Relaxed structures from a DFT study of Ga on Cu's site at the top of the slip by 1/2[1-10] on (110) in Cu (Fm-3m)

They can include metastable forms and reference structures, such as a clean host or a free molecule. Learned potentials proposed many of the starting structures, and made any amorphous part.

A guest at one site (Cu135Ga), relaxed in r2SCAN with the slip held:
136
Lattice="5.0568 -7.1514 0 5.0568 7.1514 0 0 -1.7878 21.5596" pbc="T T T"
Cu 3.793 -5.363 0.711
Cu 6.32 -5.363 0.711
Cu 1.264 -1.788 0.713
Cu 3.792 -1.787 0.712
Cu 6.321 -1.787 0.712
Cu 8.85 -1.788 0.713
Cu 3.792 1.787 0.713
Cu 6.322 1.787 0.713
Cu 5.057 -7.151 1.974
Cu 2.529 -3.576 1.973
Cu 5.057 -3.575 1.973
Cu 7.585 -3.576 1.973
Cu 2.527 0 1.975
Cu 5.057 0 1.976
Cu 7.587 0 1.975
Cu 5.057 3.574 1.975
Cu 3.793 -5.363 3.238
Cu 6.321 -5.363 3.238
Cu 1.264 -1.789 3.239
Cu 3.792 -1.786 3.238
Cu 6.322 -1.786 3.238
Cu 8.849 -1.789 3.239
Cu 3.791 1.787 3.24
Cu 6.322 1.787 3.24
Cu 5.057 -7.152 4.492
Cu 2.529 -3.576 4.497
Cu 5.057 -3.573 4.495
Cu 7.584 -3.576 4.497
Cu 2.528 0 4.499
Cu 5.057 0 4.501
Cu 7.586 0 4.499
Cu 5.057 3.573 4.497
Cu 3.792 -5.362 5.764
Cu 6.322 -5.362 5.764
Cu 1.266 -1.791 5.764
Cu 3.793 -1.789 5.767
Cu 6.32 -1.789 5.767
Cu 8.848 -1.791 5.764
Cu 3.793 1.79 5.768
Cu 6.321 1.79 5.768
Cu 5.057 -7.152 6.99
Cu 2.529 -3.576 7.012
Cu 5.057 -3.582 7.009
Cu 7.585 -3.576 7.012
Cu 2.534 0 7.011
Cu 5.057 0.001 7.015
Cu 7.579 0 7.011
Cu 5.057 3.581 7.012
Cu 3.782 -5.359 8.32
Cu 6.332 -5.359 8.32
Cu 1.275 -1.793 8.32
Cu 3.798 -1.795 8.318
Cu 6.315 -1.795 8.318
Cu 8.839 -1.793 8.32
Cu 3.798 1.796 8.32
Cu 6.315 1.796 8.32
Ga 5.057 -7.15 9.485
Cu 2.529 -3.575 9.483
Cu 5.057 -3.575 9.482
Cu 7.585 -3.575 9.483
Cu 2.569 0 9.484
Cu 5.057 0 9.482
Cu 7.544 0 9.484
Cu 5.057 3.574 9.486
Cu 5.057 -5.354 10.995
Cu 2.534 -1.793 10.983
Cu 5.057 -1.789 10.977
Cu 7.579 -1.793 10.983
Cu 2.535 1.792 10.982
Cu 5.057 1.787 10.98
Cu 7.579 1.792 10.982
Cu 5.057 5.356 10.994
Cu 3.793 -3.575 12.142
Cu 6.321 -3.575 12.142
Cu 1.269 0 12.15
Cu 3.794 -0.001 12.138
Cu 6.32 -0.001 12.138
Cu 8.844 0 12.15
Cu 3.794 3.576 12.144
Cu 6.32 3.576 12.144
Cu 2.527 -1.788 13.447
Cu 5.057 -1.788 13.447
Cu 7.587 -1.788 13.447
Cu 2.528 1.788 13.447
Cu 5.057 1.787 13.448
Cu 7.586 1.788 13.447
Cu 5.057 -5.36 13.456
Cu 5.057 5.361 13.457
Cu 3.791 -3.573 14.694
Cu 6.323 -3.573 14.694
Cu 1.264 0 14.695
Cu 3.792 0 14.691
Cu 6.322 0 14.691
Cu 8.849 0 14.695
Cu 3.792 3.573 14.696
Cu 6.322 3.573 14.696
Cu 5.057 -5.362 15.961
Cu 2.527 -1.787 15.961
Cu 5.057 -1.786 15.96
Cu 7.586 -1.787 15.961
Cu 2.528 1.787 15.961
Cu 5.057 1.785 15.962
Cu 7.586 1.787 15.961
Cu 5.057 5.362 15.963
Cu 3.792 -3.574 17.219
Cu 6.322 -3.574 17.219
Cu 1.263 0 17.22
Cu 3.792 0 17.22
Cu 6.322 0 17.22
Cu 8.85 0 17.22
Cu 3.793 3.575 17.221
Cu 6.321 3.575 17.221
Cu 5.057 -5.363 18.483
Cu 2.527 -1.788 18.483
Cu 5.057 -1.787 18.483
Cu 7.587 -1.788 18.483
Cu 2.528 1.787 18.483
Cu 5.057 1.787 18.484
Cu 7.586 1.787 18.483
Cu 5.057 5.363 18.485
Cu 3.792 -3.575 19.745
Cu 6.321 -3.575 19.745
Cu 1.264 0 19.746
Cu 3.792 0 19.747
Cu 6.322 0 19.747
Cu 8.85 0 19.746
Cu 3.793 3.575 19.748
Cu 6.321 3.575 19.748
Cu 5.057 -5.362 21.008
Cu 2.528 -1.788 21.009
Cu 5.057 -1.788 21.009
Cu 7.586 -1.788 21.009
Cu 2.528 1.788 21.009
Cu 5.057 1.787 21.01
Cu 7.586 1.788 21.009
Cu 5.057 5.363 21.009

A guest at one site (Cu135Ga), relaxed in r2SCAN with the slip held:
136
Lattice="5.0568 -7.1514 0 5.0568 7.1514 0 0 -1.7878 21.5596" pbc="T T T"
Cu 3.794 -5.363 0.71
Cu 6.321 -5.364 0.708
Cu 1.264 -1.79 0.711
Cu 3.793 -1.788 0.71
Cu 6.321 -1.786 0.708
Cu 8.849 -1.788 0.71
Cu 3.791 1.788 0.71
Cu 6.321 1.788 0.712
Cu 5.057 -7.153 1.973
Cu 2.53 -3.577 1.975
Cu 5.057 -3.575 1.972
Cu 7.585 -3.575 1.972
Cu 2.528 -0.001 1.973
Cu 5.056 0.001 1.974
Cu 7.586 0.001 1.974
Cu 5.055 3.575 1.975
Cu 3.794 -5.363 3.237
Cu 6.321 -5.364 3.232
Cu 1.264 -1.79 3.237
Cu 3.793 -1.788 3.237
Cu 6.321 -1.785 3.234
Cu 8.849 -1.788 3.237
Cu 3.791 1.788 3.237
Cu 6.321 1.788 3.24
Cu 5.057 -7.153 4.496
Cu 2.528 -3.576 4.5
Cu 5.057 -3.574 4.495
Cu 7.585 -3.574 4.495
Cu 2.528 -0.002 4.496
Cu 5.057 0.001 4.499
Cu 7.585 0.001 4.499
Cu 5.057 3.576 4.5
Cu 3.787 -5.363 5.764
Cu 6.321 -5.364 5.751
Cu 1.264 -1.79 5.767
Cu 3.793 -1.788 5.764
Cu 6.321 -1.787 5.764
Cu 8.849 -1.788 5.764
Cu 3.798 1.788 5.764
Cu 6.321 1.789 5.773
Cu 5.049 -7.163 7.008
Cu 2.526 -3.571 7.017
Cu 5.049 -3.564 7.009
Cu 7.593 -3.564 7.009
Cu 2.536 -0.012 7.008
Cu 5.058 -0.004 7.016
Cu 7.583 -0.004 7.016
Cu 5.059 3.58 7.017
Cu 3.776 -5.363 8.329
Ga 6.321 -5.363 8.343
Cu 1.264 -1.787 8.332
Cu 3.793 -1.788 8.324
Cu 6.321 -1.789 8.329
Cu 8.849 -1.788 8.324
Cu 3.809 1.788 8.329
Cu 6.321 1.788 8.325
Cu 5.04 -7.161 9.498
Cu 2.523 -3.573 9.486
Cu 5.04 -3.566 9.499
Cu 7.602 -3.566 9.499
Cu 2.545 -0.009 9.498
Cu 5.063 -0.004 9.485
Cu 7.579 -0.004 9.485
Cu 5.062 3.579 9.486
Cu 5.05 -5.363 10.995
Cu 2.526 -1.793 10.988
Cu 5.058 -1.782 10.987
Cu 7.583 -1.782 10.987
Cu 2.535 1.788 10.995
Cu 5.057 1.787 10.976
Cu 7.584 1.787 10.976
Cu 5.059 5.359 10.988
Cu 3.793 -3.575 12.137
Cu 6.321 -3.572 12.137
Cu 1.264 -0.002 12.137
Cu 3.792 -0.001 12.138
Cu 6.321 0.004 12.141
Cu 8.85 -0.001 12.138
Cu 3.792 3.577 12.137
Cu 6.321 3.571 12.141
Cu 5.058 -5.363 13.45
Cu 5.056 -1.786 13.449
Cu 7.586 -1.786 13.449
Cu 2.527 1.788 13.45
Cu 5.055 1.788 13.446
Cu 7.587 1.788 13.446
Cu 2.528 -1.79 13.45
Cu 5.057 5.361 13.45
Cu 3.793 -3.576 14.691
Cu 6.321 -3.574 14.69
Cu 1.264 -0.001 14.691
Cu 3.791 0 14.691
Cu 6.321 0.002 14.692
Cu 8.851 0 14.691
Cu 3.792 3.575 14.691
Cu 6.321 3.573 14.693
Cu 5.058 -5.363 15.96
Cu 2.528 -1.789 15.961
Cu 5.056 -1.787 15.96
Cu 7.586 -1.787 15.96
Cu 2.527 1.788 15.96
Cu 5.056 1.787 15.96
Cu 7.586 1.787 15.96
Cu 5.057 5.363 15.961
Cu 3.793 -3.576 17.218
Cu 6.321 -3.574 17.216
Cu 1.264 0 17.217
Cu 3.792 0 17.217
Cu 6.321 0.001 17.217
Cu 8.85 0 17.217
Cu 3.792 3.575 17.218
Cu 6.321 3.574 17.219
Cu 5.057 -5.363 18.481
Cu 2.528 -1.788 18.483
Cu 5.056 -1.787 18.482
Cu 7.586 -1.787 18.482
Cu 2.528 1.788 18.481
Cu 5.056 1.787 18.482
Cu 7.586 1.787 18.482
Cu 5.057 5.363 18.483
Cu 3.793 -3.576 19.744
Cu 6.321 -3.575 19.743
Cu 1.264 0 19.744
Cu 3.791 0 19.744
Cu 6.321 0.001 19.744
Cu 8.85 0 19.744
Cu 3.792 3.576 19.744
Cu 6.321 3.574 19.745
Cu 5.057 -5.363 21.007
Cu 2.528 -1.788 21.008
Cu 5.056 -1.787 21.007
Cu 7.586 -1.787 21.007
Cu 2.528 1.788 21.007
Cu 5.056 1.787 21.008
Cu 7.586 1.787 21.008
Cu 5.057 5.363 21.008

A guest at one site (Cu135Ga), relaxed in r2SCAN with the slip held:
136
Lattice="5.0568 -7.1514 0 5.0568 7.1514 0 0 -1.7878 21.5596" pbc="T T T"
Cu 3.793 -5.363 0.707
Cu 6.321 -5.363 0.707
Cu 1.264 -1.789 0.708
Cu 3.792 -1.786 0.709
Cu 6.322 -1.786 0.709
Cu 8.849 -1.789 0.708
Cu 3.791 1.786 0.711
Cu 6.323 1.786 0.711
Cu 5.057 -7.152 1.97
Cu 2.529 -3.576 1.972
Cu 5.057 -3.573 1.969
Cu 7.584 -3.576 1.972
Cu 2.527 0 1.973
Cu 5.057 0 1.975
Cu 7.587 0 1.973
Cu 5.057 3.573 1.971
Cu 3.793 -5.362 3.235
Cu 6.321 -5.362 3.235
Cu 1.264 -1.79 3.235
Cu 3.793 -1.788 3.239
Cu 6.32 -1.788 3.239
Cu 8.849 -1.79 3.235
Cu 3.793 1.789 3.24
Cu 6.321 1.789 3.24
Cu 5.057 -7.152 4.487
Cu 2.529 -3.576 4.496
Cu 5.057 -3.577 4.496
Cu 7.585 -3.576 4.496
Cu 2.535 0.001 4.496
Cu 5.057 0.001 4.505
Cu 7.578 0.001 4.496
Cu 5.057 3.576 4.498
Cu 3.783 -5.351 5.765
Cu 6.331 -5.351 5.765
Cu 1.274 -1.801 5.764
Cu 3.795 -1.793 5.77
Cu 6.318 -1.793 5.77
Cu 8.84 -1.801 5.764
Cu 3.795 1.793 5.772
Cu 6.318 1.793 5.772
Ga 5.057 -7.151 7.028
Cu 2.528 -3.576 7.023
Cu 5.057 -3.574 7.021
Cu 7.585 -3.576 7.023
Cu 2.548 0 7.019
Cu 5.057 0 7.017
Cu 7.565 0 7.019
Cu 5.057 3.574 7.023
Cu 1.273 -1.798 8.349
Cu 3.795 -1.792 8.328
Cu 6.319 -1.792 8.328
Cu 8.841 -1.798 8.349
Cu 3.794 1.791 8.33
Cu 6.319 1.791 8.33
Cu 3.784 -5.353 8.351
Cu 6.329 -5.353 8.351
Cu 5.057 -7.151 9.516
Cu 2.528 -3.575 9.495
Cu 5.057 -3.569 9.492
Cu 7.586 -3.575 9.495
Cu 2.54 -0.001 9.495
Cu 5.057 0 9.48
Cu 7.573 -0.001 9.495
Cu 5.057 3.569 9.494
Cu 5.057 -5.352 10.985
Cu 2.526 -1.788 10.982
Cu 5.057 -1.781 10.98
Cu 7.588 -1.788 10.982
Cu 2.526 1.788 10.981
Cu 5.057 1.781 10.982
Cu 7.588 1.788 10.981
Cu 5.057 5.353 10.985
Cu 3.792 -3.57 12.137
Cu 6.322 -3.57 12.137
Cu 1.262 0 12.13
Cu 3.791 0 12.139
Cu 6.323 0 12.139
Cu 8.851 0 12.13
Cu 3.792 3.571 12.139
Cu 6.321 3.571 12.139
Cu 5.057 -5.362 13.443
Cu 2.526 -1.787 13.445
Cu 5.057 -1.786 13.445
Cu 7.588 -1.787 13.445
Cu 2.526 1.787 13.444
Cu 5.057 1.786 13.447
Cu 7.587 1.787 13.444
Cu 5.057 5.362 13.445
Cu 3.792 -3.574 14.688
Cu 6.322 -3.574 14.688
Cu 1.263 0 14.687
Cu 3.791 0 14.69
Cu 6.322 0 14.69
Cu 8.851 0 14.687
Cu 3.793 3.575 14.69
Cu 6.321 3.575 14.69
Cu 5.057 -5.363 15.955
Cu 2.527 -1.788 15.957
Cu 5.057 -1.787 15.957
Cu 7.586 -1.788 15.957
Cu 2.528 1.787 15.957
Cu 5.057 1.786 15.958
Cu 7.586 1.787 15.957
Cu 5.057 5.363 15.958
Cu 3.792 -3.575 17.215
Cu 6.322 -3.575 17.215
Cu 1.264 0 17.214
Cu 3.792 0 17.217
Cu 6.322 0 17.217
Cu 8.85 0 17.214
Cu 3.793 3.575 17.216
Cu 6.321 3.575 17.216
Cu 5.057 -5.362 18.478
Cu 2.527 -1.788 18.48
Cu 5.057 -1.787 18.48
Cu 7.587 -1.788 18.48
Cu 2.528 1.788 18.48
Cu 5.057 1.787 18.481
Cu 7.586 1.788 18.48
Cu 5.057 5.363 18.481
Cu 3.792 -3.574 19.742
Cu 6.321 -3.574 19.742
Cu 1.263 0 19.742
Cu 3.792 -0.001 19.744
Cu 6.322 -0.001 19.744
Cu 8.85 0 19.742
Cu 3.793 3.575 19.743
Cu 6.32 3.575 19.743
Cu 5.057 -5.362 21.004
Cu 2.527 -1.788 21.005
Cu 5.057 -1.787 21.007
Cu 7.586 -1.788 21.005
Cu 2.528 1.788 21.005
Cu 5.057 1.786 21.006
Cu 7.586 1.788 21.005
Cu 5.057 5.363 21.007

A guest at one site (Cu135Ga), relaxed in r2SCAN with the slip held:
136
Lattice="5.0568 -7.1514 0 5.0568 7.1514 0 0 -1.7878 21.5596" pbc="T T T"
Cu 3.774 -5.364 0.715
Ga 6.321 -5.363 0.714
Cu 1.264 -1.793 0.716
Cu 3.793 -1.788 0.715
Cu 6.321 -1.783 0.713
Cu 8.849 -1.788 0.715
Cu 3.811 1.788 0.715
Cu 6.321 1.788 0.715
Cu 5.048 -7.163 1.99
Cu 2.526 -3.573 1.983
Cu 5.048 -3.563 1.991
Cu 7.594 -3.563 1.991
Cu 2.537 -0.012 1.99
Cu 5.059 -0.003 1.982
Cu 7.583 -0.003 1.982
Cu 5.059 3.579 1.983
Cu 6.321 1.787 3.246
Cu 3.786 -5.364 3.256
Cu 6.321 -5.363 3.268
Cu 1.264 -1.788 3.254
Cu 3.792 -1.788 3.254
Cu 6.321 -1.787 3.252
Cu 8.85 -1.788 3.254
Cu 3.799 1.787 3.256
Cu 5.057 -7.153 4.514
Cu 2.528 -3.576 4.511
Cu 5.057 -3.574 4.514
Cu 7.585 -3.574 4.514
Cu 2.528 -0.001 4.514
Cu 5.057 -0.001 4.511
Cu 7.585 -0.001 4.511
Cu 5.057 3.576 4.511
Cu 3.794 -5.364 5.781
Cu 6.321 -5.363 5.785
Cu 1.264 -1.79 5.784
Cu 3.792 -1.788 5.782
Cu 6.321 -1.786 5.782
Cu 8.85 -1.788 5.782
Cu 3.792 1.788 5.781
Cu 6.321 1.787 5.779
Cu 5.057 -7.152 7.026
Cu 2.529 -3.577 7.025
Cu 5.057 -3.575 7.025
Cu 7.585 -3.575 7.025
Cu 2.528 -0.001 7.026
Cu 5.055 0.001 7.025
Cu 7.587 0.001 7.025
Cu 5.056 3.574 7.025
Cu 3.794 -5.363 8.335
Cu 6.321 -5.364 8.335
Cu 1.264 -1.789 8.336
Cu 3.792 -1.788 8.336
Cu 6.321 -1.787 8.334
Cu 8.85 -1.788 8.336
Cu 3.792 1.788 8.335
Cu 6.321 1.788 8.333
Cu 5.057 -7.152 9.488
Cu 2.529 -3.576 9.488
Cu 5.057 -3.576 9.488
Cu 7.585 -3.576 9.488
Cu 2.528 0 9.488
Cu 5.056 0.001 9.488
Cu 7.586 0.001 9.488
Cu 5.057 3.575 9.488
Cu 5.057 -5.363 10.975
Cu 2.528 -1.788 10.976
Cu 5.056 -1.787 10.975
Cu 7.586 -1.787 10.975
Cu 2.528 1.788 10.975
Cu 5.056 1.788 10.976
Cu 7.586 1.788 10.976
Cu 5.057 5.363 10.976
Cu 3.793 -3.576 12.129
Cu 6.321 -3.575 12.127
Cu 1.264 0 12.128
Cu 3.792 0 12.129
Cu 6.321 0 12.13
Cu 8.85 0 12.129
Cu 3.792 3.575 12.129
Cu 6.321 3.575 12.13
Cu 5.058 -5.364 13.438
Cu 2.528 -1.788 13.439
Cu 5.056 -1.787 13.438
Cu 7.585 -1.787 13.438
Cu 2.528 1.788 13.438
Cu 5.056 1.787 13.438
Cu 7.586 1.787 13.438
Cu 5.057 5.363 13.439
Cu 3.793 -3.576 14.681
Cu 6.321 -3.574 14.681
Cu 1.264 0 14.681
Cu 3.792 0 14.681
Cu 6.321 0 14.683
Cu 8.85 0 14.681
Cu 3.792 3.576 14.681
Cu 6.321 3.574 14.682
Cu 5.057 -5.363 15.949
Cu 2.528 -1.789 15.95
Cu 5.056 -1.786 15.95
Cu 7.586 -1.786 15.95
Cu 2.528 1.789 15.949
Cu 5.057 5.363 15.95
Cu 5.055 1.787 15.951
Cu 7.587 1.787 15.951
Cu 3.793 -3.576 17.208
Cu 6.321 -3.573 17.205
Cu 1.264 0 17.204
Cu 3.792 0 17.209
Cu 6.321 0 17.211
Cu 8.85 0 17.209
Cu 3.792 3.576 17.208
Cu 6.321 3.573 17.207
Cu 5.057 -5.362 18.471
Cu 2.528 -1.79 18.471
Cu 5.057 -1.788 18.475
Cu 7.585 -1.788 18.475
Cu 2.528 1.789 18.471
Cu 5.057 1.788 18.475
Cu 7.585 1.788 18.475
Cu 5.057 5.361 18.471
Cu 3.793 -3.576 19.736
Cu 6.321 -3.575 19.736
Cu 1.264 -0.001 19.721
Cu 3.799 0 19.734
Cu 6.321 0.001 19.743
Cu 8.843 0 19.734
Cu 3.793 3.575 19.736
Cu 6.321 3.574 19.739
Cu 5.048 -5.351 20.999
Cu 2.537 -1.8 20.998
Cu 5.059 -1.791 21.006
Cu 7.583 -1.791 21.006
Cu 2.538 1.8 20.999
Cu 5.059 1.791 21.007
Cu 7.583 1.791 21.007
Cu 5.048 5.351 20.998

A guest at one site (Cu135Ga), relaxed in r2SCAN with the slip held:
136
Lattice="5.0568 -7.1514 0 5.0568 7.1514 0 0 -1.7878 21.5596" pbc="T T T"
Cu 3.783 -5.376 0.726
Cu 6.33 -5.376 0.726
Cu 1.262 -1.785 0.719
Cu 3.784 -1.775 0.727
Cu 6.33 -1.775 0.727
Cu 8.851 -1.785 0.719
Cu 3.795 1.785 0.717
Cu 6.319 1.785 0.717
Cu 5.057 -7.152 1.988
Cu 2.522 -3.576 1.99
Cu 5.057 -3.575 2.001
Cu 7.591 -3.576 1.99
Cu 2.528 0 1.988
Cu 5.057 0.001 1.986
Cu 7.585 0 1.988
Cu 5.057 3.575 1.981
Cu 3.793 -5.365 3.255
Cu 6.321 -5.365 3.255
Cu 1.264 -1.788 3.251
Cu 3.793 -1.786 3.255
Cu 6.321 -1.786 3.255
Cu 8.85 -1.788 3.251
Cu 3.793 1.787 3.25
Cu 6.321 1.787 3.25
Cu 5.057 -7.154 4.514
Cu 2.529 -3.576 4.511
Cu 5.057 -3.576 4.514
Cu 7.584 -3.576 4.511
Cu 2.528 0 4.512
Cu 5.057 0.002 4.512
Cu 7.586 0 4.512
Cu 5.057 3.575 4.51
Cu 3.793 -5.364 5.781
Cu 6.321 -5.364 5.781
Cu 1.265 -1.789 5.779
Cu 3.793 -1.787 5.78
Cu 6.321 -1.787 5.78
Cu 8.849 -1.789 5.779
Cu 3.791 1.789 5.778
Cu 6.322 1.789 5.778
Cu 5.057 -7.152 7.025
Cu 2.529 -3.576 7.024
Cu 5.057 -3.576 7.024
Cu 7.584 -3.576 7.024
Cu 2.528 0 7.024
Cu 5.057 0.001 7.023
Cu 7.586 0 7.024
Cu 5.057 3.575 7.024
Cu 3.793 -5.363 8.333
Cu 6.321 -5.363 8.333
Cu 1.265 -1.789 8.332
Cu 3.793 -1.788 8.332
Cu 6.321 -1.788 8.332
Cu 8.849 -1.789 8.332
Cu 3.792 1.788 8.332
Cu 6.322 1.788 8.332
Cu 5.057 -7.152 9.487
Cu 2.529 -3.576 9.486
Cu 5.057 -3.575 9.486
Cu 7.584 -3.576 9.486
Cu 2.528 0 9.487
Cu 5.057 0.001 9.486
Cu 7.586 0 9.487
Cu 5.057 3.576 9.487
Cu 5.057 -5.364 10.974
Cu 2.529 -1.788 10.974
Cu 5.057 -1.787 10.973
Cu 7.585 -1.788 10.974
Cu 2.528 1.788 10.974
Cu 5.057 1.788 10.973
Cu 7.586 1.788 10.974
Cu 5.057 5.363 10.975
Cu 3.793 -3.576 12.127
Cu 6.321 -3.576 12.127
Cu 1.264 0 12.128
Cu 3.792 0.001 12.128
Cu 6.321 0.001 12.128
Cu 8.85 0 12.128
Cu 3.792 3.575 12.128
Cu 6.322 3.575 12.128
Cu 5.057 -5.363 13.437
Cu 2.529 -1.788 13.436
Cu 5.057 -1.787 13.435
Cu 7.585 -1.788 13.436
Cu 2.527 1.788 13.436
Cu 5.057 1.788 13.437
Cu 7.586 1.788 13.436
Cu 5.057 5.362 13.437
Cu 3.793 -3.575 14.679
Cu 6.321 -3.575 14.679
Cu 1.264 -0.001 14.68
Cu 3.792 0.001 14.681
Cu 6.322 0.001 14.681
Cu 8.849 -0.001 14.68
Cu 3.791 3.575 14.682
Cu 6.322 3.574 14.682
Cu 5.057 -5.364 15.946
Cu 2.529 -1.788 15.948
Cu 5.057 -1.786 15.946
Cu 7.585 -1.788 15.948
Cu 2.527 1.788 15.949
Cu 7.586 1.788 15.949
Cu 5.057 5.361 15.948
Cu 5.057 1.788 15.951
Cu 3.793 -3.574 17.205
Cu 6.321 -3.574 17.205
Cu 1.264 -0.002 17.205
Cu 3.793 0 17.209
Cu 6.32 0 17.209
Cu 8.849 -0.002 17.205
Cu 3.793 3.576 17.21
Cu 6.321 3.576 17.21
Cu 5.057 -5.364 18.459
Cu 2.529 -1.788 18.472
Cu 5.057 -1.787 18.472
Cu 7.585 -1.788 18.472
Cu 2.534 1.788 18.47
Cu 5.057 1.789 18.479
Cu 7.579 1.788 18.47
Cu 5.057 5.362 18.474
Cu 3.783 -3.563 19.734
Cu 6.33 -3.563 19.734
Cu 1.273 -0.013 19.733
Cu 3.795 -0.003 19.742
Cu 6.319 -0.003 19.742
Cu 8.84 -0.013 19.733
Cu 3.795 3.579 19.743
Cu 6.319 3.579 19.743
Ga 5.057 -5.364 21.01
Cu 2.528 -1.788 21.01
Cu 5.057 -1.783 21.009
Cu 7.585 -1.788 21.01
Cu 2.547 1.788 21.01
Cu 5.057 1.788 21.01
Cu 7.567 1.788 21.01
Cu 5.057 5.359 21.011
